Relaxed structures from a DFT study of Sn on N's site at the I1 stacking fault on (0001) in GaN (P63mc)

They can include metastable forms and reference structures, such as a clean host or a free molecule. Learned potentials proposed many of the starting structures, and made any amorphous part.

A guest at one site (Ga108N107Sn, charge -1), relaxed in r2SCAN:
216
Lattice="9.551 -5.5143 0 0 11.0286 0 -1.5918 0.9191 23.3344" pbc="T T T"
Ga 9.536 -5.497 -0.002
Ga 7.967 -2.779 -0.002
Ga 3.198 0.018 -0.002
Ga 6.383 -0.009 0.001
Ga 4.768 2.735 -0.002
Ga 0.022 5.518 -0.002
Ga 3.161 5.519 -0.002
Ga 6.351 5.505 0.002
Ga 1.592 8.29 0.001
N 4.775 -2.757 1.937
Sn 1.591 2.757 1.906
N 7.959 2.757 1.937
N 7.814 -2.779 1.955
N 3.275 -0.115 1.955
N 6.404 -0.021 1.96
N 4.921 2.735 1.955
N 6.33 5.493 1.96
N -0.054 5.65 1.955
N 3.238 5.651 1.955
N 1.592 8.314 1.96
N -0.092 10.914 1.955
Ga 4.848 -0.973 2.603
Ga 1.592 -0.868 2.595
Ga 8.003 -0.945 2.595
Ga 6.45 1.802 2.603
Ga 7.887 4.541 2.603
Ga 4.731 4.57 2.595
Ga 6.284 7.317 2.603
Ga -0.011 7.442 2.603
Ga 3.194 7.442 2.603
Ga 9.255 -3.847 2.732
Ga 3.479 1.668 2.732
Ga 1.592 4.936 2.732
N 1.592 -0.908 4.567
N 4.794 -0.933 4.569
N 7.969 -0.925 4.567
N 6.388 1.829 4.569
N 4.766 4.59 4.567
N 7.941 4.582 4.569
N 6.346 7.343 4.569
N -0.003 7.375 4.569
N 3.186 7.375 4.569
N -0.081 1.791 4.683
N 3.264 1.792 4.682
N 1.592 4.688 4.682
Ga 1.591 2.757 5.105
Ga 4.775 -2.757 5.215
Ga 7.921 -2.75 5.241
Ga 3.197 -0.036 5.241
Ga 6.375 -0.005 5.201
Ga 4.813 2.764 5.241
Ga 7.959 2.757 5.215
Ga -0.025 5.544 5.241
Ga 3.208 5.544 5.241
Ga 6.359 5.51 5.2
Ga 1.592 8.281 5.2
Ga -0.014 10.992 5.241
N 1.592 2.757 7.115
N 4.775 -2.757 7.169
N 7.941 -2.747 7.189
N 3.184 -0.02 7.189
N 6.365 0.001 7.161
N 4.793 2.767 7.189
N 7.959 2.757 7.169
N -0.018 5.525 7.189
N 3.201 5.525 7.189
N 6.37 5.516 7.161
N 1.592 8.269 7.161
N -0.001 11.008 7.189
Ga 4.781 -0.922 7.803
Ga 7.95 -0.914 7.81
Ga 0.005 1.841 7.763
Ga 3.178 1.841 7.763
Ga 6.373 1.834 7.803
Ga 1.592 4.589 7.763
Ga 4.784 4.601 7.81
Ga 7.953 4.592 7.803
Ga 6.362 7.349 7.803
Ga 0 7.359 7.803
Ga 3.183 7.359 7.803
Ga 1.592 10.099 7.81
N 0.001 1.839 9.729
N 3.182 1.839 9.728
N 1.592 4.594 9.729
N 4.78 -0.92 9.753
N 7.957 -0.918 9.758
N 6.37 1.834 9.753
N 4.777 4.597 9.757
N 7.955 4.594 9.753
N 6.364 7.349 9.753
N 0.001 7.356 9.753
N 3.182 7.357 9.753
N 1.591 10.107 9.757
Ga 4.776 -2.757 10.38
Ga 7.962 -2.76 10.369
Ga -0.002 0.005 10.369
Ga 3.184 0.004 10.367
Ga 6.368 -0.001 10.384
Ga 1.591 2.757 10.36
Ga 4.772 2.754 10.367
Ga 7.959 2.757 10.38
Ga 0.004 5.513 10.369
Ga 3.179 5.513 10.369
Ga 6.366 5.514 10.383
Ga 1.592 8.272 10.383
N 4.775 -2.757 12.328
N 7.96 -2.759 12.323
N -0.001 0.002 12.322
N 3.184 0.002 12.32
N 6.368 -0.001 12.332
N 1.591 2.757 12.316
N 4.774 2.756 12.32
N 7.959 2.757 12.328
N 0.002 5.514 12.323
N 3.181 5.514 12.322
N 6.367 5.514 12.33
N 1.592 8.272 12.33
Ga 7.959 -4.595 12.962
Ga 3.184 -1.835 12.96
Ga 6.369 -1.84 12.962
Ga 1.592 0.92 12.956
Ga 4.774 0.92 12.958
Ga 7.962 0.919 12.962
Ga 0.001 3.675 12.958
Ga 3.183 3.675 12.956
Ga 6.365 3.674 12.96
Ga 1.591 6.433 12.962
Ga 4.774 6.433 12.958
Ga -0.001 9.192 12.958
N 3.184 -1.837 14.904
N 6.366 -1.84 14.908
N 1.593 0.918 14.903
N 4.774 0.92 14.901
N 7.96 0.921 14.908
N 0 3.676 14.906
N 3.185 3.675 14.903
N 6.366 3.675 14.904
N 1.592 6.435 14.907
N 4.776 6.434 14.901
N 7.957 6.432 14.907
N -0.001 9.19 14.901
Ga 7.958 -2.758 15.543
Ga 3.187 -0.001 15.543
Ga 6.364 0.002 15.536
Ga 1.594 2.756 15.541
Ga 4.778 2.755 15.543
Ga 7.959 2.762 15.543
Ga 0 5.516 15.543
Ga 3.186 5.515 15.536
Ga 6.363 5.512 15.542
Ga 1.591 8.276 15.542
Ga 4.772 8.269 15.543
Ga 0 11.026 15.536
N 7.954 -2.76 17.488
N 3.191 -0.004 17.485
N 6.36 0.004 17.474
N 1.597 2.754 17.487
N 4.783 2.753 17.485
N 7.959 2.766 17.485
N 0 5.52 17.488
N 3.19 5.518 17.474
N 6.359 5.51 17.484
N 1.591 8.281 17.484
N 4.767 8.267 17.485
N 0 11.021 17.474
Ga 3.183 -1.838 18.14
Ga 6.353 -1.831 18.111
Ga 1.593 0.903 18.112
Ga 4.775 0.919 18.139
Ga 7.945 0.928 18.112
Ga 0 3.676 18.117
Ga 3.198 3.683 18.112
Ga 6.367 3.676 18.14
Ga 1.605 6.442 18.111
Ga 4.775 6.433 18.139
Ga 7.958 6.417 18.111
Ga 0 9.191 18.139
N 6.337 -1.824 20.044
N 1.594 0.886 20.044
N 7.932 0.937 20.044
N 3.213 3.691 20.044
N 7.957 6.4 20.044
N 1.619 6.452 20.044
N 3.183 -1.838 20.084
N 4.775 0.919 20.085
N 0 3.676 20.064
N 6.367 3.676 20.084
N 4.775 6.433 20.085
N 0 9.191 20.085
Ga 7.912 -2.784 20.627
Ga 1.639 2.73 20.628
Ga 0 5.569 20.628
Ga 0 0.003 20.735
Ga 3.187 -0.003 20.735
Ga 6.37 -0.002 20.734
Ga 4.78 2.755 20.735
Ga 7.958 2.762 20.735
Ga 3.181 5.513 20.735
Ga 6.363 5.511 20.735
Ga 1.592 8.276 20.735
Ga 4.771 8.27 20.735
N 7.878 -2.804 22.53
N 1.672 2.711 22.531
N 0 5.607 22.531
N 0 0.021 22.689
N 3.197 -0.004 22.679
N 6.385 -0.01 22.689
N 4.786 2.747 22.679
N 7.963 2.771 22.679
N 3.165 5.504 22.689
N 6.353 5.51 22.679
N 1.588 8.286 22.679
N 4.765 8.261 22.679
Ga 0 3.676 22.905
Ga 3.183 -1.838 23.325
Ga 6.367 3.676 23.325

A guest at one site (Ga108N107Sn, charge -1), relaxed in r2SCAN:
216
Lattice="9.551 -5.5143 0 0 11.0286 0 -1.5918 0.9191 23.3344" pbc="T T T"
Ga 7.876 -2.721 0.01
Ga 0.044 0.026 0.002
Ga 6.323 0.026 0.002
Ga 9.479 0.054 0.01
Ga 8.042 2.793 0.01
Ga 3.183 5.463 0.002
Ga 6.439 5.569 0.01
Ga 1.581 8.182 0.01
Ga 4.786 8.182 0.01
Ga 3.183 -0.341 0.139
Ga 1.296 2.927 0.139
Ga 5.071 2.928 0.139
N 7.938 -2.748 1.976
N 0.009 0.006 1.975
N 6.357 0.006 1.975
N 7.98 2.766 1.976
N -0.019 5.528 1.976
N 3.183 5.503 1.975
N 6.385 5.528 1.976
N 1.589 8.249 1.976
N 4.778 8.249 1.976
N 3.183 -0.093 2.09
N 1.511 2.804 2.089
N 4.856 2.804 2.09
Ga 3.183 1.838 2.512
Ga 6.367 -3.676 2.622
Ga 4.8 -0.949 2.648
Ga 7.951 -0.914 2.608
Ga -0.038 1.832 2.648
Ga 6.405 1.832 2.648
Ga 1.578 4.632 2.648
Ga 4.788 4.632 2.648
Ga 7.967 4.6 2.608
Ga 3.183 7.343 2.608
Ga 0 7.352 2.622
Ga 1.567 10.08 2.648
N 3.183 1.838 4.523
N 6.367 -3.676 4.576
N 4.793 -0.929 4.596
N 7.961 -0.92 4.568
N -0.018 1.828 4.596
N 6.385 1.828 4.596
N 1.591 4.615 4.596
N 4.775 4.616 4.596
N 7.956 4.594 4.568
N 0 7.352 4.576
N 3.183 7.355 4.568
N 1.574 10.099 4.596
Ga 7.954 -2.753 5.21
Ga 3.183 0.007 5.17
Ga 6.376 -0.005 5.217
Ga 1.597 2.754 5.171
Ga 4.769 2.754 5.17
Ga 7.964 2.761 5.21
Ga -0.006 5.517 5.21
Ga 3.183 5.525 5.217
Ga 6.373 5.517 5.21
Ga 1.592 8.265 5.21
Ga 4.775 8.265 5.21
Ga -0.009 11.024 5.217
N 3.183 0.002 7.136
N 1.592 2.757 7.137
N 4.774 2.756 7.136
N 7.956 -2.754 7.16
N 6.37 -0.001 7.164
N 7.962 2.76 7.16
N -0.004 5.515 7.16
N 3.183 5.517 7.164
N 6.371 5.515 7.16
N 1.593 8.267 7.16
N 4.774 8.267 7.16
N -0.003 11.028 7.164
Ga 6.367 -3.676 7.789
Ga 1.596 -0.917 7.777
Ga 4.771 -0.918 7.777
Ga 7.959 -0.919 7.792
Ga 0.003 1.841 7.779
Ga 3.183 1.838 7.77
Ga 6.364 1.841 7.777
Ga 1.59 4.591 7.779
Ga 4.776 4.591 7.777
Ga 7.96 4.596 7.792
Ga 0 7.352 7.789
Ga 3.183 7.352 7.792
N 6.367 -3.676 9.736
N 1.593 -0.918 9.727
N 4.773 -0.919 9.728
N 7.96 -0.919 9.737
N 0.001 1.839 9.731
N 3.183 1.838 9.725
N 6.366 1.84 9.728
N 1.591 4.594 9.731
N 4.775 4.594 9.727
N 7.959 4.595 9.738
N 0 7.352 9.736
N 3.184 7.352 9.738
Ga 4.775 -2.755 10.363
Ga 7.96 -2.757 10.365
Ga 0.002 0 10.361
Ga 3.183 0.001 10.36
Ga 6.366 0.001 10.358
Ga 1.593 2.756 10.362
Ga 4.774 2.757 10.36
Ga 7.957 2.756 10.363
Ga 0.001 5.514 10.365
Ga 3.184 5.512 10.361
Ga 6.365 5.513 10.361
Ga 1.591 8.274 10.361
N 4.775 -2.756 12.309
N 7.958 -2.757 12.313
N 3.183 -0.001 12.309
N 6.368 0 12.304
N 1.592 2.757 12.312
N 4.776 2.758 12.309
N 7.958 2.757 12.309
N -0.001 5.515 12.313
N 3.185 5.515 12.31
N 6.365 5.513 12.306
N 1.591 8.274 12.306
N 0 11.027 12.31
Ga 4.778 0.918 12.943
Ga 1.592 6.437 12.943
Ga 7.956 6.431 12.943
Ga 6.364 -1.835 12.95
Ga 1.592 0.917 12.95
Ga 7.955 0.92 12.95
Ga -0.001 3.677 12.951
Ga 3.185 3.677 12.95
Ga 6.37 3.678 12.95
Ga 4.779 6.436 12.95
Ga -0.001 9.186 12.95
Ga 3.183 9.187 12.95
N 6.359 -1.833 14.892
N 1.592 0.913 14.895
N 4.782 0.915 14.881
N 7.951 0.923 14.892
N -0.005 3.679 14.896
N 3.189 3.679 14.895
N 6.375 3.681 14.892
N 1.592 6.441 14.882
N 4.783 6.438 14.892
N 7.952 6.429 14.882
N 0 9.181 14.892
N 3.183 9.182 14.892
Ga 4.775 -2.757 15.548
Ga 7.944 -2.764 15.519
Ga 3.197 -0.009 15.519
Ga 6.367 0 15.547
Ga 4.79 2.75 15.519
Ga 1.592 2.757 15.524
Ga 7.959 2.757 15.548
Ga -0.001 5.531 15.519
Ga 3.184 5.531 15.519
Ga 6.367 5.514 15.547
Ga 1.591 8.272 15.547
Ga -0.014 11.02 15.519
N 4.775 -2.757 17.491
N 7.929 -2.772 17.451
N 3.211 -0.018 17.452
N 6.367 0 17.492
N 4.805 2.743 17.451
N 1.592 2.757 17.471
N 7.959 2.757 17.491
N -0.002 5.547 17.451
N 3.186 5.547 17.451
N 6.367 5.514 17.492
N 1.592 8.272 17.492
N -0.028 11.01 17.452
Ga 1.592 0.865 18.035
Ga -0.047 3.704 18.035
Ga 3.231 3.704 18.035
Ga 7.962 -4.593 18.142
Ga 6.363 -1.836 18.143
Ga 4.772 0.921 18.142
Ga 7.955 0.922 18.143
Ga 6.371 3.678 18.143
Ga 1.592 6.43 18.142
Ga 4.779 6.436 18.143
Ga -0.001 9.186 18.143
Ga 3.184 9.186 18.143
N 1.591 0.826 19.938
N -0.081 3.723 19.938
N 3.264 3.723 19.938
N 7.977 -4.585 20.096
N 6.357 -1.828 20.087
N 4.757 0.93 20.097
N 7.945 0.923 20.087
N 6.378 3.686 20.087
N 1.592 6.413 20.096
N 4.789 6.438 20.087
N 0.003 9.176 20.087
N 3.18 9.177 20.087
Ga 1.592 2.757 20.312
Ga 4.775 -2.757 20.732
Ga 7.967 -2.735 20.74
Ga 0.022 -0.004 20.74
Ga 3.161 -0.004 20.74
Ga 6.351 0.009 20.743
Ga 4.767 2.779 20.74
Ga 7.959 2.757 20.732
Ga -0.015 5.497 20.74
Ga 3.198 5.497 20.74
Ga 6.383 5.524 20.743
Ga 1.591 8.253 20.743
Sn 1.592 2.757 22.648
N 4.775 -2.757 22.678
N 7.814 -2.735 22.696
N 3.237 -0.136 22.696
N 6.33 0.022 22.701
N 4.921 2.779 22.696
N 7.959 2.757 22.678
N 6.404 5.536 22.701
N -0.091 5.629 22.696
N 3.275 5.63 22.696
N 1.592 8.229 22.701
N -0.054 10.892 22.696
